Relaxed surfaces of MoO3 (Fdd2)

Miller indices refer to the conventional cell with roughly a = 17.4 Å, b = 27.3 Å, c = 4.0 Å. A slab's termination, or an adsorbate's site, needn't be the most stable one. Unless it was free, the lattice is the bulk crystal's, which may come from another functional.

A (010) slab (8 Mo and 24 O atoms), relaxed in r2SCAN with the first 14 atoms held:
32
Lattice="4.0239 0 0 -2.012 8.7551 0 0 0 28.3443" pbc="T T F"
O -0.079 4.415 12.331
Mo 0.112 6.082 12.338
O 1.833 6.26 12.346
O 0.149 8.39 12.395
Mo 1.904 1.33 12.594
O 0.193 1.373 12.665
O -0.551 6.434 14.141
O 2.467 2.056 14.204
O 1.199 5.75 15.68
Mo -1.114 5.707 15.751
O -0.857 4.012 15.949
O 2.939 0.037 16.014
Mo 3.13 1.705 16.007
O 0.827 1.883 15.999
O -0.207 6.166 7.568
O 2.216 3.225 8.151
O 2.018 0.28 8.351
Mo -0.424 7.232 8.833
O 1.875 7.393 8.976
Mo 2.446 1.907 9.153
O 0.148 1.781 9.301
O -0.141 6.436 10.49
O 2.161 2.249 11.013
O -0.857 6.627 17.332
O 2.877 2.058 17.855
O 1.154 6.158 19.043
Mo -0.572 6.285 19.192
O 0.869 3.015 19.368
Mo 2.594 2.855 19.511
O -1 4.658 19.993
O -0.802 7.602 20.193
O 2.811 1.788 20.776

A (311) slab (32 Mo and 96 O atoms), relaxed in r2SCAN with the first 64 atoms held:
128
Lattice="10.6341 0 0 1.142 13.8011 0 0 0 30.2431" pbc="T T F"
O 2.162 1.99 11.975
O 3.416 7.245 12.042
O 7.479 4.983 12.336
O 10.248 1.647 12.571
O 11.219 8.483 12.562
O 1.358 12.125 12.587
O 7.54 1.576 12.741
Mo 4.284 8.736 12.664
O 3.366 10.328 12.908
O 4.931 5.175 12.998
O 8.615 8.435 13.086
O 2.223 5.203 13.179
Mo 1.156 1.754 13.34
O 9.394 11.773 13.256
O 4.822 1.478 13.426
Mo 6.473 4.888 13.719
O 1.874 0.132 13.804
O 5.533 8.398 13.805
O 10.139 5.135 13.868
Mo 3.279 12.029 13.864
O 1.435 3.247 14.403
O 6.752 3.184 14.395
O 7.591 13.267 14.439
Mo 6.086 1.353 14.523
O 2.935 8.581 14.539
O 7.541 10.067 14.545
O 7.191 6.352 14.556
O 4.76 11.941 14.648
Mo 8.459 11.671 14.687
Mo 0.769 4.995 14.963
Mo 7.454 8.187 15.068
O 2.156 11.863 15.169
O 10.512 1.592 15.264
O 1.132 6.848 15.331
O 5.195 4.586 15.625
O 7.964 1.249 15.86
O 8.935 8.086 15.85
O 9.708 11.727 15.876
O 5.256 1.179 16.03
Mo 2 8.338 15.953
O 1.082 9.93 16.197
O 2.647 4.777 16.287
O 6.331 8.037 16.375
O 10.573 4.805 16.468
O 7.11 11.375 16.545
Mo 9.506 1.356 16.629
O 2.538 1.081 16.715
Mo 4.189 4.49 17.008
O 3.249 8 17.094
O 11.366 13.535 17.093
O 7.855 4.737 17.157
Mo 0.995 11.631 17.153
O 4.468 2.787 17.684
O 9.785 2.849 17.692
O 5.307 12.869 17.728
Mo 3.802 0.955 17.812
O 4.907 5.955 17.845
O 11.285 8.183 17.828
O 5.257 9.669 17.834
O 2.476 11.543 17.937
Mo 6.175 11.274 17.976
Mo 9.119 4.598 18.252
Mo 5.17 7.79 18.357
O 10.506 11.465 18.458
O 5.422 5.588 7.406
O 7.495 10.123 8.127
O 4.256 2.946 8.554
O 5.742 8.137 8.666
Mo 5.612 6.293 8.909
O 9.474 5 8.974
O 1.736 2.468 9.27
Mo 6.607 9.621 9.455
O 7.059 5.586 9.818
O 4.182 6.014 9.816
O 5.8 11.33 9.78
Mo 3.313 2.439 9.854
O 3.976 0.602 9.993
O 1.121 11.829 9.966
O 7.521 2.01 10.077
Mo 8.791 5.142 10.488
O 7.809 8.969 10.499
O 1.578 5.585 10.646
Mo 5.54 12.846 10.838
O 9.518 6.75 11.031
O 10.044 13.64 11.036
O 3.685 3.807 11.077
O 9.922 10.273 11.12
O 9.306 3.562 11.179
O 5.17 9.142 11.206
Mo 8.542 1.656 11.379
Mo 10.817 11.95 11.353
Mo 2.926 5.444 11.646
O 6.97 13.031 11.698
Mo 9.726 8.519 11.806
O 4.245 12.54 11.935
O 8.397 0.881 18.437
O 9.283 6.504 18.702
O 5.628 0.744 18.945
O 3.145 4.548 18.935
O 7.447 11.227 19.129
O 6.64 7.666 19.15
Mo 10.282 7.92 19.197
O 2.898 1.038 19.317
O 0.459 4.739 19.442
O 9.243 9.339 19.539
O 4.019 7.815 19.625
Mo 7.228 0.679 19.731
O 8.354 4.119 19.659
O 4.901 11.27 19.829
Mo 1.997 4.542 20.222
O 0.725 7.671 20.522
Mo 9.143 11.027 20.638
O 2.677 12.879 20.568
O 8.779 12.897 20.608
O 10.481 1.27 20.654
O 7.306 1.913 20.866
Mo 1.468 0.971 20.977
O 2.066 2.919 20.977
O 2.695 9.702 21.016
Mo 3.589 11.317 20.97
O 2.44 5.896 21.323
O 10.702 10.993 21.283
Mo 2.69 7.875 21.745
O 8.16 10.476 21.873
O 4.233 7.76 22.388
O 4.28 11.551 22.475
O 1.636 0.85 22.639
O 1.726 8.038 23.099

A (111) slab (24 Mo and 72 O atoms), relaxed in r2SCAN with the first 38 atoms held:
96
Lattice="8.9833 0 0 0.4506 13.8409 0 0 0 27.1966" pbc="T T F"
O 5.786 4.813 11.237
O 1.902 3.294 11.432
O 6.141 1.409 11.489
O 6.963 8.31 11.625
O 7.602 11.682 11.599
O 8.812 5.085 11.696
O 2.472 11.926 12.142
Mo 1.411 4.998 12.249
O 1.801 6.863 12.515
O 0.844 1.55 12.751
O 3.651 4.863 12.789
Mo 2.769 8.389 12.822
Mo 5.361 4.648 12.888
O 3.87 1.161 13.116
Mo 7.261 11.514 13.269
O 5.943 2.954 13.365
O 6.27 6.138 13.449
O 4.364 8.103 13.418
O 1.935 9.928 13.432
O 6.427 9.866 13.423
O 6.293 13.065 13.403
Mo 5.452 1.089 13.671
O 1.199 4.747 13.948
Mo 6.621 7.978 13.885
O 8.855 11.621 13.921
O 8.289 7.945 14.069
O 7.692 1.067 14.227
Mo 0.419 1.245 14.382
Mo 2.129 11.61 14.405
O 1.778 13.499 14.502
O 3.797 11.591 14.591
O 4.885 4.257 15.12
O 2.209 8.141 15.054
O 1.001 2.738 15.315
O 5.24 0.853 15.371
O 6.062 7.754 15.507
O 6.701 11.126 15.481
O 7.911 4.529 15.578
O 4.151 9.655 7.295
O 6.8 4.735 7.362
O 1.884 5.216 7.492
O 8.536 11.867 7.719
O 2.912 7.653 8.545
O 4.539 5.024 8.745
Mo 2.86 5.823 8.71
O 5.379 1.817 8.894
O 1.893 2.524 8.909
Mo 3.874 9.261 8.899
Mo 6.409 4.869 8.981
O 7.023 6.563 9.304
O 3.197 10.919 9.413
Mo 8.341 11.871 9.387
O 5.443 8.809 9.454
O 7.782 10.041 9.466
O 7.359 13.475 9.496
O 7.267 3.433 9.616
Mo 6.705 1.456 9.887
Mo 7.594 8.276 10.05
O 0.944 12.18 9.964
O 8.728 1.459 10.125
O 2.11 5.513 10.216
O 9.22 7.882 10.199
O 2.457 0.332 10.388
Mo 1.448 1.896 10.402
Mo 3.213 12.343 10.678
O 4.862 12.339 10.996
O 3.106 8.829 11.149
O 1.57 11.16 15.948
Mo 0.448 4.319 16.282
O 0.085 0.681 16.477
O 0.864 6.209 16.612
Mo 1.816 7.733 16.68
Mo 4.437 4.19 16.787
O 2.709 4.318 16.795
O 3.149 0.537 17.083
Mo 6.272 10.97 17.153
O 4.923 2.621 17.529
O 3.334 7.514 17.482
O 0.848 9.015 17.483
O 5.324 9.44 17.48
O 5.187 5.627 17.592
O 5.414 12.457 17.655
O 9.062 3.779 17.818
Mo 4.643 0.631 17.876
O 6.715 0.527 18.036
Mo 5.548 7.548 18.023
O 7.228 7.455 18.028
O 7.772 10.794 17.986
Mo 8.505 0.362 18.099
Mo 1.033 10.684 18.579
O 2.718 10.732 18.583
O 0.609 12.538 18.591
O 0.166 1.459 19.194
O 4.242 0.684 19.493
O 5.158 7.609 19.644
O 0.633 10.146 20.11

A (100) slab (16 Mo and 48 O atoms), relaxed in r2SCAN:
64
Lattice="4.0239 0 0 -2.012 13.7013 0 0 0 32.8211" pbc="T T F"
O 2.231 11.848 7.238
O -1.027 8.366 7.642
Mo 2.007 11.858 8.891
O 0.283 11.826 9.052
Mo -0.851 8.428 9.299
O 0.873 8.415 9.512
O -1.462 10.217 9.635
O -1.999 13.658 9.553
O -0.904 6.481 9.665
O 3.528 3.298 10.009
O 1.799 1.639 10.382
Mo 0.077 1.538 10.522
O 1.247 4.889 10.581
Mo 2.96 4.976 10.661
O -0.89 8.407 11.617
O -0.155 12.304 12.05
O -0.149 1.288 12.168
O 3.189 5.234 12.35
Mo -1.149 8.674 13.298
O 1.165 8.745 13.355
Mo 0.053 12.144 13.71
O -0.589 10.324 13.931
O 1.773 12.114 13.877
O 1.989 0.283 14.263
O 2.438 3.476 14.292
O -1.014 7.152 14.319
O 0.803 5.268 14.503
Mo 3.106 5.269 14.684
Mo 1.87 1.901 15.109
O 0.161 1.982 15.062
O 0.115 11.906 16.012
O 2.918 5.246 16.351
O 0.906 8.456 16.47
O 2.127 1.795 16.809
Mo -0.141 11.8 17.712
O 2.173 11.719 17.76
Mo 1.094 8.433 18.137
O -1.209 8.433 18.319
O 0.998 6.55 18.502
O 0.426 10.226 18.529
O -0.023 13.418 18.558
O 3.785 1.588 18.944
O 1.423 3.377 18.89
Mo 2.065 1.557 19.111
Mo 0.863 5.028 19.523
O 3.177 4.956 19.466
O 1.177 8.467 20.472
O 1.863 12.414 20.653
O 1.857 1.397 20.771
O 1.122 5.294 21.204
Mo 0.948 8.725 22.16
O -0.765 8.812 22.24
Mo 2.089 12.164 22.299
O -0.213 12.062 22.439
O 1.516 10.404 22.812
O 0.55 3.484 23.186
O 1.108 7.221 23.156
O 0.013 0.044 23.268
O 2.885 5.286 23.309
Mo 1.161 5.273 23.522
O 2.295 1.875 23.769
Mo -0.005 1.844 23.93
O 0.985 5.335 25.179
O 0.219 1.853 25.584
